Relaxed surfaces of NiCu3 (Pm-3m)

Miller indices refer to the conventional cell with roughly a = 3.6 Å. A slab's termination, or an adsorbate's site, needn't be the most stable one. Unless it was free, the lattice is the bulk crystal's, which may come from another functional.

A (111) slab (12 Cu and 4 Ni atoms), relaxed in RPBE:
16
Lattice="5.1419 0 0 2.571 4.453 0 0 0 20.4375" pbc="T T F"
Cu 3.858 2.228 7.076
Cu 6.426 2.228 7.076
Cu 5.142 4.451 7.076
Ni 0 0 7.152
Cu 1.292 0.746 9.18
Cu 3.85 0.746 9.18
Cu 2.571 2.961 9.18
Ni 5.142 2.969 9.155
Ni 2.571 1.484 11.283
Cu 5.142 1.492 11.258
Cu 3.863 3.707 11.258
Cu 6.421 3.707 11.258
Ni 0 0 13.286
Cu 2.571 0.002 13.361
Cu 1.287 2.226 13.361
Cu 3.855 2.226 13.361

A (111) slab with CO added as an adsorbate (1 C, 12 Cu, 4 Ni and 1 O atoms), relaxed in RPBE with the first 8 atoms held:
18
Lattice="5.1419 0 0 2.571 4.453 0 0 0 20.4375" pbc="T T F"
Cu 3.858 2.228 5.826
Cu 6.426 2.228 5.826
Cu 5.142 4.451 5.826
Ni 0 0 5.902
Cu 1.292 0.746 7.93
Cu 3.85 0.746 7.93
Cu 2.571 2.961 7.93
Ni 5.142 2.969 7.905
Ni 2.571 1.484 10.039
Cu 5.141 1.481 10.021
Cu 3.853 3.713 10.022
Cu 6.43 3.713 10.021
Cu 2.571 0.005 12.106
Cu 1.29 2.223 12.106
Cu 3.851 2.223 12.106
Ni -0.001 0 12.188
C 5.128 0.024 13.946
O 5.117 0.044 15.106
